Relaxed structures from a DFT study of an adlayer of atomic I on Ni-terminated δ-Ni2Si(100) (axes b < a < c)

They can include metastable forms and reference structures, such as a clean host or a free molecule. Learned potentials proposed many of the starting structures, and made any amorphous part.

A slab (INi48Si24), relaxed in rev-vdW-DF2 with the first 32 atoms held:
73
Lattice="10.2355 0 0 -0.551 10.2207 0 0 0 22.5" pbc="T T F"
Ni 0.311 1.679 6
Ni 7.85 4.234 6
Ni 5.154 6.789 6
Ni 2.457 9.344 6
Ni 4.737 0.949 6.646
Ni 2.041 3.504 6.646
Ni 9.58 6.059 6.646
Ni 6.883 8.614 6.646
Si 9.008 0.055 6.872
Si 6.311 2.61 6.872
Si 3.615 5.165 6.872
Si 0.918 7.72 6.872
Si 2.542 1.332 7.232
Si -0.155 3.887 7.232
Si 7.384 6.443 7.232
Si 4.687 8.998 7.232
Ni 8.507 2.226 7.459
Ni 5.81 4.782 7.459
Ni 3.114 7.337 7.459
Ni 0.417 9.892 7.459
Ni 6.777 0.401 8.104
Ni 4.081 2.956 8.104
Ni 1.384 5.511 8.104
Ni 8.923 8.067 8.104
Ni 0.762 2.154 8.508
Ni 8.3 4.709 8.508
Ni 5.604 7.264 8.508
Ni 2.907 9.819 8.508
Ni 9.268 0.329 9.154
Ni 6.571 2.884 9.154
Ni 3.874 5.439 9.154
Ni 1.178 7.994 9.154
Si 4.989 1.215 9.253
Si 2.293 3.785 9.357
Si 9.84 6.334 9.351
Si 7.15 8.882 9.357
Si 8.738 2.464 9.777
Si 6.035 5.025 9.777
Si 3.336 7.571 9.795
Si 0.639 10.126 9.795
Ni 2.772 1.581 9.901
Ni 0.078 4.135 9.938
Ni 7.618 6.688 9.937
Ni 4.923 9.241 9.901
Ni 1.803 5.946 10.544
Ni 9.334 8.509 10.544
Ni 7.222 0.806 10.561
Ni 4.461 3.422 10.561
Ni 0.359 1.731 11.031
Ni 5.204 6.84 11.031
Ni 7.898 4.285 11.05
Ni 2.478 9.367 11.087
Ni 4.714 0.924 11.441
Ni 2.041 3.46 11.605
Ni 9.572 6.051 11.583
Ni 6.839 8.612 11.605
Si 6.294 2.592 11.941
Si 2.516 1.295 12.212
Ni 8.507 2.197 12.21
Ni 5.781 4.78 12.209
Ni 3.101 7.27 12.228
Si 4.652 8.97 12.212
Ni 0.351 9.876 12.228
Si -0.157 3.881 12.267
Si 3.54 5.04 12.322
Si 7.378 6.44 12.267
Si 0.865 7.665 12.292
Si 8.336 10.194 12.322
Ni 1.349 5.477 12.914
Ni 8.89 8.03 12.914
Ni 6.62 0.446 12.957
Ni 4.134 2.802 12.957
I 5.229 1.469 14.851

A slab (INi48Si24), relaxed in rev-vdW-DF2 with the first 32 atoms held:
73
Lattice="10.2355 0 0 -0.551 10.2207 0 0 0 22.5" pbc="T T F"
Ni 0.311 1.679 6
Ni 7.85 4.234 6
Ni 5.154 6.789 6
Ni 2.457 9.344 6
Ni 4.737 0.949 6.646
Ni 2.041 3.504 6.646
Ni 9.58 6.059 6.646
Ni 6.883 8.614 6.646
Si 9.008 0.055 6.872
Si 6.311 2.61 6.872
Si 3.615 5.165 6.872
Si 0.918 7.72 6.872
Si 2.542 1.332 7.232
Si -0.155 3.887 7.232
Si 7.384 6.443 7.232
Si 4.687 8.998 7.232
Ni 8.507 2.226 7.459
Ni 5.81 4.782 7.459
Ni 3.114 7.337 7.459
Ni 0.417 9.892 7.459
Ni 6.777 0.401 8.104
Ni 4.081 2.956 8.104
Ni 1.384 5.511 8.104
Ni 8.923 8.067 8.104
Ni 0.762 2.154 8.508
Ni 8.3 4.709 8.508
Ni 5.604 7.264 8.508
Ni 2.907 9.819 8.508
Ni 9.268 0.329 9.154
Ni 6.571 2.884 9.154
Ni 3.874 5.439 9.154
Ni 1.178 7.994 9.154
Si 9.841 6.328 9.326
Si 7.137 8.889 9.326
Si 4.991 1.227 9.354
Si 2.305 3.773 9.353
Si 0.658 10.146 9.749
Si 8.74 2.47 9.786
Si 6.042 5.027 9.789
Si 3.344 7.583 9.786
Ni 2.777 1.581 9.943
Ni 0.082 4.13 9.929
Ni 7.63 6.702 9.916
Ni 4.917 9.247 9.929
Ni 7.169 0.861 10.528
Ni 4.503 3.401 10.54
Ni 1.822 5.927 10.528
Ni 9.391 8.561 10.592
Ni 7.892 4.285 11.042
Ni 5.202 6.834 11.042
Ni 0.352 1.638 11.063
Ni 2.414 9.383 11.063
Ni 4.703 0.906 11.586
Ni 2 3.467 11.586
Ni 9.544 6.052 11.555
Ni 6.878 8.579 11.555
Si 0.86 7.663 12.111
Si 8.403 10.214 12.112
Ni 8.476 2.207 12.196
Ni 5.786 4.756 12.213
Ni 3.096 7.305 12.196
Si 2.521 1.31 12.28
Si 6.233 2.532 12.276
Si -0.18 3.876 12.26
Si 3.541 5.083 12.276
Si 7.377 6.435 12.259
Si 4.678 8.972 12.26
Ni 0.405 9.879 12.53
Ni 6.765 0.349 12.872
Ni 4.043 2.917 12.897
Ni 1.333 5.496 12.872
Ni 8.896 8.038 12.995
I -0.213 9.224 14.953

A slab (I2Ni48Si24), relaxed in rev-vdW-DF2 with the first 32 atoms held:
74
Lattice="10.2355 0 0 -0.551 10.2207 0 0 0 22.5" pbc="T T F"
Ni 0.311 1.679 6
Ni 7.85 4.234 6
Ni 5.154 6.789 6
Ni 2.457 9.344 6
Ni 4.737 0.949 6.646
Ni 2.041 3.504 6.646
Ni 9.58 6.059 6.646
Ni 6.883 8.614 6.646
Si 9.008 0.055 6.872
Si 6.311 2.61 6.872
Si 3.615 5.165 6.872
Si 0.918 7.72 6.872
Si 2.542 1.332 7.232
Si -0.155 3.887 7.232
Si 7.384 6.443 7.232
Si 4.687 8.998 7.232
Ni 8.507 2.226 7.459
Ni 5.81 4.782 7.459
Ni 3.114 7.337 7.459
Ni 0.417 9.892 7.459
Ni 6.777 0.401 8.104
Ni 4.081 2.956 8.104
Ni 1.384 5.511 8.104
Ni 8.923 8.067 8.104
Ni 0.762 2.154 8.508
Ni 8.3 4.709 8.508
Ni 5.604 7.264 8.508
Ni 2.907 9.819 8.508
Ni 9.268 0.329 9.154
Ni 6.571 2.884 9.154
Ni 3.874 5.439 9.154
Ni 1.178 7.994 9.154
Si 2.292 3.769 9.257
Si 7.135 8.88 9.257
Si 4.996 1.221 9.359
Si 9.838 6.332 9.359
Si 8.729 2.467 9.782
Si 6.037 5.017 9.782
Si 3.336 7.577 9.782
Si 0.644 10.127 9.782
Ni 2.777 1.576 9.91
Ni 0.076 4.136 9.91
Ni 7.619 6.686 9.91
Ni 4.919 9.246 9.91
Ni 7.154 0.866 10.565
Ni 4.526 3.356 10.566
Ni 1.761 5.977 10.565
Ni 9.368 8.466 10.566
Ni 7.907 4.298 11.019
Ni 2.514 9.408 11.019
Ni 0.349 1.722 11.09
Ni 5.192 6.832 11.09
Ni 2.033 3.496 11.448
Ni 6.875 8.607 11.448
Ni 4.721 0.932 11.623
Ni 9.563 6.042 11.623
Si 8.999 0.047 11.971
Si 3.606 5.157 11.971
Si 2.526 1.315 12.224
Ni 8.445 2.235 12.22
Si -0.173 3.873 12.224
Ni 5.819 4.723 12.221
Si 7.368 6.425 12.224
Ni 3.051 7.346 12.22
Si 4.669 8.983 12.224
Ni 0.426 9.833 12.221
Si 6.193 2.489 12.357
Si 0.8 7.599 12.357
Ni 6.83 0.262 12.965
Ni 3.937 3 12.968
Ni 1.437 5.372 12.965
Ni 8.779 8.11 12.968
I 2.536 4.028 14.857
I 7.379 9.138 14.857

A slab (I2Ni48Si24), relaxed in rev-vdW-DF2 with the first 32 atoms held:
74
Lattice="10.2355 0 0 -0.551 10.2207 0 0 0 22.5" pbc="T T F"
Ni 0.311 1.679 6
Ni 7.85 4.234 6
Ni 5.154 6.789 6
Ni 2.457 9.344 6
Ni 4.737 0.949 6.646
Ni 2.041 3.504 6.646
Ni 9.58 6.059 6.646
Ni 6.883 8.614 6.646
Si 9.008 0.055 6.872
Si 6.311 2.61 6.872
Si 3.615 5.165 6.872
Si 0.918 7.72 6.872
Si 2.542 1.332 7.232
Si -0.155 3.887 7.232
Si 7.384 6.443 7.232
Si 4.687 8.998 7.232
Ni 8.507 2.226 7.459
Ni 5.81 4.782 7.459
Ni 3.114 7.337 7.459
Ni 0.417 9.892 7.459
Ni 6.777 0.401 8.104
Ni 4.081 2.956 8.104
Ni 1.384 5.511 8.104
Ni 8.923 8.067 8.104
Ni 0.762 2.154 8.508
Ni 8.3 4.709 8.508
Ni 5.604 7.264 8.508
Ni 2.907 9.819 8.508
Ni 9.268 0.329 9.154
Ni 6.571 2.884 9.154
Ni 3.874 5.439 9.154
Ni 1.178 7.994 9.154
Si 4.994 1.21 9.261
Si 2.294 3.781 9.334
Si 9.833 6.335 9.336
Si 7.143 8.884 9.36
Si 8.746 2.471 9.775
Si 6.042 5.032 9.773
Si 3.35 7.591 9.751
Si 0.645 10.132 9.791
Ni 2.776 1.58 9.894
Ni 0.094 4.149 9.93
Ni 7.611 6.691 9.943
Ni 4.925 9.241 9.917
Ni 4.483 3.397 10.544
Ni 9.307 8.525 10.533
Ni 7.228 0.81 10.559
Ni 1.857 6.003 10.602
Ni 0.371 1.746 11.026
Ni 7.909 4.284 11.05
Ni 5.113 6.825 11.057
Ni 2.48 9.298 11.101
Ni 4.698 0.909 11.449
Ni 2.042 3.48 11.581
Ni 9.588 6.035 11.568
Ni 6.827 8.592 11.609
Si 6.3 2.578 11.937
Si 3.562 5.074 12.143
Si 0.87 7.672 12.139
Si 2.509 1.299 12.205
Ni 8.52 2.198 12.21
Ni 5.797 4.768 12.198
Si 4.651 8.963 12.236
Ni 0.347 9.884 12.208
Si -0.136 3.89 12.27
Si 7.382 6.431 12.273
Si 8.326 10.186 12.316
Ni 3.114 7.301 12.536
Ni 6.623 0.448 12.95
Ni 4.125 2.821 12.928
Ni 8.909 8.019 12.886
Ni 1.372 5.483 13.009
I 5.212 1.484 14.826
I 2.455 6.718 14.966

A slab (I2Ni48Si24), relaxed in rev-vdW-DF2 with the first 32 atoms held:
74
Lattice="10.2355 0 0 -0.551 10.2207 0 0 0 22.5" pbc="T T F"
Ni 0.311 1.679 6
Ni 7.85 4.234 6
Ni 5.154 6.789 6
Ni 2.457 9.344 6
Ni 4.737 0.949 6.646
Ni 2.041 3.504 6.646
Ni 9.58 6.059 6.646
Ni 6.883 8.614 6.646
Si 9.008 0.055 6.872
Si 6.311 2.61 6.872
Si 3.615 5.165 6.872
Si 0.918 7.72 6.872
Si 2.542 1.332 7.232
Si -0.155 3.887 7.232
Si 7.384 6.443 7.232
Si 4.687 8.998 7.232
Ni 8.507 2.226 7.459
Ni 5.81 4.782 7.459
Ni 3.114 7.337 7.459
Ni 0.417 9.892 7.459
Ni 6.777 0.401 8.104
Ni 4.081 2.956 8.104
Ni 1.384 5.511 8.104
Ni 8.923 8.067 8.104
Ni 0.762 2.154 8.508
Ni 8.3 4.709 8.508
Ni 5.604 7.264 8.508
Ni 2.907 9.819 8.508
Ni 9.268 0.329 9.154
Ni 6.571 2.884 9.154
Ni 3.874 5.439 9.154
Ni 1.178 7.994 9.154
Si 5.001 1.216 9.347
Si 2.299 3.769 9.287
Si 9.831 6.332 9.287
Si 7.135 8.892 9.347
Si 8.73 2.461 9.797
Si 6.041 5.017 9.778
Si 3.343 7.579 9.764
Si 0.64 10.135 9.778
Ni 2.775 1.581 9.914
Ni 0.08 4.135 9.883
Ni 7.62 6.688 9.914
Ni 4.919 9.242 9.944
Ni 7.194 0.84 10.543
Ni 4.513 3.378 10.561
Ni 1.797 5.947 10.587
Ni 9.32 8.521 10.561
Ni 5.196 6.831 11.044
Ni 2.496 9.389 11.044
Ni 0.355 1.727 11.066
Ni 7.896 4.28 11.066
Ni 2.009 3.518 11.505
Ni 9.595 6.028 11.504
Ni 4.709 0.946 11.586
Ni 6.882 8.586 11.586
Si 3.586 5.133 12.008
Si 0.887 7.69 12.008
Si 2.529 1.309 12.218
Ni 8.464 2.181 12.243
Si -0.198 3.842 12.177
Ni 5.801 4.749 12.229
Si 7.362 6.428 12.218
Ni 3.1 7.323 12.217
Ni 0.385 9.881 12.229
Si 6.221 2.527 12.29
Si 4.684 8.994 12.27
Si 8.379 10.181 12.289
Ni 6.738 0.359 12.917
Ni 3.976 2.955 12.958
Ni 8.928 7.962 12.958
Ni 1.302 5.426 13.064
I 2.618 3.946 14.836
I -0.246 6.66 14.836

A slab (I3Ni48Si24), relaxed in rev-vdW-DF2 with the first 32 atoms held:
75
Lattice="10.2355 0 0 -0.551 10.2207 0 0 0 22.5" pbc="T T F"
Ni 0.311 1.679 6
Ni 7.85 4.234 6
Ni 5.154 6.789 6
Ni 2.457 9.344 6
Ni 4.737 0.949 6.646
Ni 2.041 3.504 6.646
Ni 9.58 6.059 6.646
Ni 6.883 8.614 6.646
Si 9.008 0.055 6.872
Si 6.311 2.61 6.872
Si 3.615 5.165 6.872
Si 0.918 7.72 6.872
Si 2.542 1.332 7.232
Si -0.155 3.887 7.232
Si 7.384 6.443 7.232
Si 4.687 8.998 7.232
Ni 8.507 2.226 7.459
Ni 5.81 4.782 7.459
Ni 3.114 7.337 7.459
Ni 0.417 9.892 7.459
Ni 6.777 0.401 8.104
Ni 4.081 2.956 8.104
Ni 1.384 5.511 8.104
Ni 8.923 8.067 8.104
Ni 0.762 2.154 8.508
Ni 8.3 4.709 8.508
Ni 5.604 7.264 8.508
Ni 2.907 9.819 8.508
Ni 9.268 0.329 9.154
Ni 6.571 2.884 9.154
Ni 3.874 5.439 9.154
Ni 1.178 7.994 9.154
Si 4.988 1.213 9.266
Si 2.297 3.776 9.335
Si 9.834 6.327 9.323
Si 7.141 8.885 9.335
Si 8.753 2.478 9.769
Si 6.048 5.041 9.769
Si 3.349 7.592 9.767
Si 0.66 10.141 9.767
Ni 2.774 1.582 9.906
Ni 0.095 4.142 9.936
Ni 7.625 6.705 9.936
Ni 4.924 9.243 9.906
Ni 7.199 0.832 10.541
Ni 4.488 3.401 10.541
Ni 1.86 5.971 10.579
Ni 9.356 8.567 10.579
Ni 7.91 4.297 11.044
Ni 0.357 1.66 11.051
Ni 5.133 6.833 11.051
Ni 2.427 9.313 11.103
Ni 4.689 0.898 11.456
Ni 2.024 3.462 11.581
Ni 9.574 6.053 11.559
Ni 6.842 8.596 11.581
Si 6.286 2.583 11.938
Si 3.557 5.066 12.124
Si 0.865 7.664 12.061
Si 8.362 10.212 12.124
Si 2.501 1.296 12.223
Ni 8.501 2.211 12.193
Ni 5.795 4.775 12.193
Si 4.653 8.955 12.223
Si -0.149 3.889 12.275
Si 7.385 6.448 12.275
Ni 3.099 7.302 12.481
Ni 0.383 9.875 12.482
Ni 6.644 0.435 12.921
Ni 4.121 2.825 12.921
Ni 1.356 5.49 12.983
Ni 8.903 8.037 12.983
I 5.226 1.465 14.797
I 2.633 6.553 14.912
I -0.34 9.369 14.912

A slab (I3Ni48Si24), relaxed in rev-vdW-DF2 with the first 32 atoms held:
75
Lattice="10.2355 0 0 -0.551 10.2207 0 0 0 22.5" pbc="T T F"
Ni 0.311 1.679 6
Ni 7.85 4.234 6
Ni 5.154 6.789 6
Ni 2.457 9.344 6
Ni 4.737 0.949 6.646
Ni 2.041 3.504 6.646
Ni 9.58 6.059 6.646
Ni 6.883 8.614 6.646
Si 9.008 0.055 6.872
Si 6.311 2.61 6.872
Si 3.615 5.165 6.872
Si 0.918 7.72 6.872
Si 2.542 1.332 7.232
Si -0.155 3.887 7.232
Si 7.384 6.443 7.232
Si 4.687 8.998 7.232
Ni 8.507 2.226 7.459
Ni 5.81 4.782 7.459
Ni 3.114 7.337 7.459
Ni 0.417 9.892 7.459
Ni 6.777 0.401 8.104
Ni 4.081 2.956 8.104
Ni 1.384 5.511 8.104
Ni 8.923 8.067 8.104
Ni 0.762 2.154 8.508
Ni 8.3 4.709 8.508
Ni 5.604 7.264 8.508
Ni 2.907 9.819 8.508
Ni 9.268 0.329 9.154
Ni 6.571 2.884 9.154
Ni 3.874 5.439 9.154
Ni 1.178 7.994 9.154
Si 4.993 1.219 9.331
Si 2.297 3.768 9.28
Si 9.837 6.33 9.321
Si 7.133 8.884 9.28
Si 8.732 2.471 9.781
Si 6.042 5.02 9.781
Si 3.344 7.576 9.765
Si 0.644 10.135 9.765
Ni 2.773 1.579 9.918
Ni 0.08 4.142 9.893
Ni 7.625 6.69 9.893
Ni 4.921 9.242 9.918
Ni 7.175 0.859 10.557
Ni 4.516 3.378 10.557
Ni 1.789 5.956 10.595
Ni 9.345 8.495 10.595
Ni 2.494 9.383 11.04
Ni 0.354 1.73 11.072
Ni 7.915 4.303 11.055
Ni 5.202 6.835 11.072
Ni 2.026 3.512 11.492
Ni 6.892 8.6 11.492
Ni 4.726 0.936 11.574
Ni 9.59 6.071 11.572
Si 8.97 0.036 12.01
Si 3.598 5.126 12.01
Si 0.898 7.699 12.02
Si 2.545 1.303 12.22
Ni 8.46 2.223 12.239
Si -0.175 3.853 12.18
Ni 5.81 4.735 12.239
Si 7.351 6.421 12.18
Ni 3.101 7.316 12.233
Si 4.658 8.999 12.22
Ni 0.397 9.878 12.233
Si 6.217 2.51 12.258
Ni 6.768 0.311 12.955
Ni 3.991 2.942 12.955
Ni 1.37 5.379 13.064
Ni 8.792 8.046 13.064
I -0.135 6.609 14.777
I 2.651 3.896 14.856
I 7.242 9.245 14.856

A slab (I3Ni48Si24), relaxed in rev-vdW-DF2 with the first 32 atoms held:
75
Lattice="10.2355 0 0 -0.551 10.2207 0 0 0 22.5" pbc="T T F"
Ni 0.311 1.679 6
Ni 7.85 4.234 6
Ni 5.154 6.789 6
Ni 2.457 9.344 6
Ni 4.737 0.949 6.646
Ni 2.041 3.504 6.646
Ni 9.58 6.059 6.646
Ni 6.883 8.614 6.646
Si 9.008 0.055 6.872
Si 6.311 2.61 6.872
Si 3.615 5.165 6.872
Si 0.918 7.72 6.872
Si 2.542 1.332 7.232
Si -0.155 3.887 7.232
Si 7.384 6.443 7.232
Si 4.687 8.998 7.232
Ni 8.507 2.226 7.459
Ni 5.81 4.782 7.459
Ni 3.114 7.337 7.459
Ni 0.417 9.892 7.459
Ni 6.777 0.401 8.104
Ni 4.081 2.956 8.104
Ni 1.384 5.511 8.104
Ni 8.923 8.067 8.104
Ni 0.762 2.154 8.508
Ni 8.3 4.709 8.508
Ni 5.604 7.264 8.508
Ni 2.907 9.819 8.508
Ni 9.268 0.329 9.154
Ni 6.571 2.884 9.154
Ni 3.874 5.439 9.154
Ni 1.178 7.994 9.154
Si 4.992 1.216 9.291
Si 2.295 3.776 9.328
Si 9.837 6.327 9.328
Si 7.136 8.883 9.291
Si 8.745 2.478 9.761
Si 6.04 5.03 9.773
Si 3.352 7.589 9.754
Si 0.652 10.134 9.773
Ni 2.781 1.575 9.914
Ni 0.091 4.147 9.937
Ni 7.613 6.694 9.914
Ni 4.922 9.246 9.898
Ni 4.497 3.385 10.546
Ni 9.329 8.505 10.546
Ni 7.194 0.841 10.583
Ni 1.853 6.006 10.599
Ni 0.364 1.737 11.041
Ni 7.905 4.289 11.041
Ni 5.124 6.827 11.086
Ni 2.497 9.317 11.086
Ni 4.738 0.903 11.509
Ni 6.838 8.612 11.509
Ni 2.038 3.496 11.569
Ni 9.572 6.055 11.569
Si 8.966 0.026 12.006
Si 6.285 2.566 12.006
Si 3.558 5.094 12.13
Si 0.85 7.66 12.13
Si 2.514 1.323 12.216
Ni 8.506 2.225 12.209
Ni 5.792 4.759 12.21
Si 7.377 6.415 12.217
Si 4.641 8.949 12.2
Ni 0.396 9.873 12.21
Si -0.137 3.906 12.275
Ni 3.093 7.315 12.533
Ni 4.082 2.871 12.932
Ni 8.838 8.063 12.932
Ni 1.366 5.492 13.011
Ni 6.708 0.327 13.052
I 5.146 1.563 14.812
I 7.475 9.055 14.812
I 2.493 6.681 14.97

A slab (I3Ni48Si24), relaxed in rev-vdW-DF2 with the first 32 atoms held:
75
Lattice="10.2355 0 0 -0.551 10.2207 0 0 0 22.5" pbc="T T F"
Ni 0.311 1.679 6
Ni 7.85 4.234 6
Ni 5.154 6.789 6
Ni 2.457 9.344 6
Ni 4.737 0.949 6.646
Ni 2.041 3.504 6.646
Ni 9.58 6.059 6.646
Ni 6.883 8.614 6.646
Si 9.008 0.055 6.872
Si 6.311 2.61 6.872
Si 3.615 5.165 6.872
Si 0.918 7.72 6.872
Si 2.542 1.332 7.232
Si -0.155 3.887 7.232
Si 7.384 6.443 7.232
Si 4.687 8.998 7.232
Ni 8.507 2.226 7.459
Ni 5.81 4.782 7.459
Ni 3.114 7.337 7.459
Ni 0.417 9.892 7.459
Ni 6.777 0.401 8.104
Ni 4.081 2.956 8.104
Ni 1.384 5.511 8.104
Ni 8.923 8.067 8.104
Ni 0.762 2.154 8.508
Ni 8.3 4.709 8.508
Ni 5.604 7.264 8.508
Ni 2.907 9.819 8.508
Ni 9.268 0.329 9.154
Ni 6.571 2.884 9.154
Ni 3.874 5.439 9.154
Ni 1.178 7.994 9.154
Si 4.99 1.21 9.258
Si 9.832 6.327 9.259
Si 7.138 8.89 9.345
Si 2.3 3.778 9.354
Si 8.746 2.464 9.775
Si 6.045 5.028 9.769
Si 3.342 7.591 9.758
Si 0.637 10.136 9.787
Ni 2.773 1.582 9.904
Ni 0.098 4.145 9.902
Ni 7.62 6.696 9.904
Ni 4.922 9.241 9.907
Ni 7.232 0.802 10.562
Ni 4.484 3.392 10.55
Ni 1.868 5.971 10.633
Ni 9.284 8.543 10.57
Ni 0.389 1.764 11.022
Ni 5.114 6.812 11.045
Ni 7.923 4.27 11.072
Ni 2.48 9.344 11.095
Ni 4.708 0.921 11.447
Ni 9.603 6.054 11.457
Ni 2.035 3.526 11.631
Ni 6.825 8.576 11.596
Si 6.316 2.562 11.949
Si 0.876 7.731 11.993
Si 3.573 5.095 12.128
Si 2.513 1.329 12.216
Ni 8.531 2.164 12.224
Si -0.162 3.882 12.218
Ni 5.794 4.741 12.196
Si 7.34 6.416 12.188
Si 4.647 8.967 12.217
Ni 0.339 9.918 12.23
Si 8.314 10.139 12.328
Ni 3.074 7.322 12.468
Ni 4.137 2.824 12.943
Ni 8.917 7.926 12.946
Ni 6.622 0.425 12.954
Ni 1.18 5.571 13.116
I 5.217 1.465 14.83
I 3.143 6.33 14.816
I 9.54 6.345 14.82

A slab (I4Ni48Si24), relaxed in rev-vdW-DF2 with the first 32 atoms held:
76
Lattice="10.2355 0 0 -0.551 10.2207 0 0 0 22.5" pbc="T T F"
Ni 0.311 1.679 6
Ni 7.85 4.234 6
Ni 5.154 6.789 6
Ni 2.457 9.344 6
Ni 4.737 0.949 6.646
Ni 2.041 3.504 6.646
Ni 9.58 6.059 6.646
Ni 6.883 8.614 6.646
Si 9.008 0.055 6.872
Si 6.311 2.61 6.872
Si 3.615 5.165 6.872
Si 0.918 7.72 6.872
Si 2.542 1.332 7.232
Si -0.155 3.887 7.232
Si 7.384 6.443 7.232
Si 4.687 8.998 7.232
Ni 8.507 2.226 7.459
Ni 5.81 4.782 7.459
Ni 3.114 7.337 7.459
Ni 0.417 9.892 7.459
Ni 6.777 0.401 8.104
Ni 4.081 2.956 8.104
Ni 1.384 5.511 8.104
Ni 8.923 8.067 8.104
Ni 0.762 2.154 8.508
Ni 8.3 4.709 8.508
Ni 5.604 7.264 8.508
Ni 2.907 9.819 8.508
Ni 9.268 0.329 9.154
Ni 6.571 2.884 9.154
Ni 3.874 5.439 9.154
Ni 1.178 7.994 9.154
Si 4.991 1.215 9.267
Si 2.296 3.778 9.337
Si 9.835 6.328 9.327
Si 7.141 8.887 9.336
Si 8.751 2.479 9.771
Si 6.05 5.037 9.771
Si 3.353 7.595 9.771
Si 0.656 10.142 9.776
Ni 2.774 1.583 9.899
Ni 0.093 4.144 9.926
Ni 7.625 6.705 9.933
Ni 4.933 9.252 9.903
Ni 4.473 3.4 10.543
Ni 7.235 0.862 10.58
Ni 1.858 5.967 10.578
Ni 9.358 8.543 10.573
Ni 0.332 1.681 11.032
Ni 7.925 4.274 11.019
Ni 5.141 6.831 11.045
Ni 2.43 9.317 11.096
Ni 4.685 0.901 11.452
Ni 2.016 3.465 11.593
Ni 9.571 6.046 11.574
Ni 6.843 8.59 11.582
Si 6.277 2.573 11.956
Si 3.565 5.064 12.123
Si 0.863 7.667 12.065
Si 8.359 10.205 12.106
Si 2.485 1.304 12.213
Ni 5.802 4.767 12.178
Si 4.651 8.955 12.214
Ni 8.485 2.195 12.331
Si -0.141 3.902 12.279
Si 7.387 6.434 12.273
Ni 0.374 9.881 12.45
Ni 3.104 7.306 12.454
Ni 4.117 2.819 12.927
Ni 6.612 0.403 12.953
Ni 1.38 5.515 12.991
Ni 8.893 8.046 12.986
I 9.161 3.07 14.664
I 5.109 1.375 14.798
I 2.692 6.56 14.899
I -0.278 9.331 14.896

A slab (I4Ni48Si24), relaxed in rev-vdW-DF2 with the first 32 atoms held:
76
Lattice="10.2355 0 0 -0.551 10.2207 0 0 0 22.5" pbc="T T F"
Ni 0.311 1.679 6
Ni 7.85 4.234 6
Ni 5.154 6.789 6
Ni 2.457 9.344 6
Ni 4.737 0.949 6.646
Ni 2.041 3.504 6.646
Ni 9.58 6.059 6.646
Ni 6.883 8.614 6.646
Si 9.008 0.055 6.872
Si 6.311 2.61 6.872
Si 3.615 5.165 6.872
Si 0.918 7.72 6.872
Si 2.542 1.332 7.232
Si -0.155 3.887 7.232
Si 7.384 6.443 7.232
Si 4.687 8.998 7.232
Ni 8.507 2.226 7.459
Ni 5.81 4.782 7.459
Ni 3.114 7.337 7.459
Ni 0.417 9.892 7.459
Ni 6.777 0.401 8.104
Ni 4.081 2.956 8.104
Ni 1.384 5.511 8.104
Ni 8.923 8.067 8.104
Ni 0.762 2.154 8.508
Ni 8.3 4.709 8.508
Ni 5.604 7.264 8.508
Ni 2.907 9.819 8.508
Ni 9.268 0.329 9.154
Ni 6.571 2.884 9.154
Ni 3.874 5.439 9.154
Ni 1.178 7.994 9.154
Si 4.992 1.218 9.296
Si 2.296 3.773 9.296
Si 9.834 6.328 9.296
Si 7.138 8.883 9.296
Si 8.738 2.47 9.765
Si 6.041 5.025 9.765
Si 3.344 7.581 9.765
Si 0.648 10.136 9.765
Ni 2.78 1.583 9.896
Ni 0.083 4.139 9.896
Ni 7.622 6.694 9.896
Ni 4.925 9.249 9.897
Ni 7.194 0.841 10.587
Ni 4.497 3.396 10.586
Ni 1.801 5.951 10.586
Ni 9.34 8.506 10.586
Ni 0.365 1.735 11.063
Ni 7.904 4.291 11.063
Ni 5.207 6.846 11.063
Ni 2.511 9.401 11.063
Ni 4.748 0.96 11.531
Ni 2.05 3.514 11.53
Ni 9.59 6.07 11.53
Ni 6.893 8.625 11.53
Si 8.984 0.03 12.011
Si 6.288 2.585 12.012
Si 3.591 5.14 12.011
Si 0.895 7.695 12.011
Si 2.52 1.309 12.173
Ni 8.493 2.212 12.24
Si -0.177 3.864 12.173
Ni 5.796 4.767 12.24
Si 7.362 6.42 12.173
Ni 3.1 7.322 12.239
Si 4.666 8.975 12.173
Ni 0.403 9.877 12.24
Ni 6.71 0.33 13.035
Ni 4.013 2.885 13.035
Ni 1.317 5.44 13.035
Ni 8.855 7.995 13.035
I 5.221 1.459 14.807
I 2.531 4.021 14.808
I -0.172 6.569 14.807
I 7.373 9.13 14.808
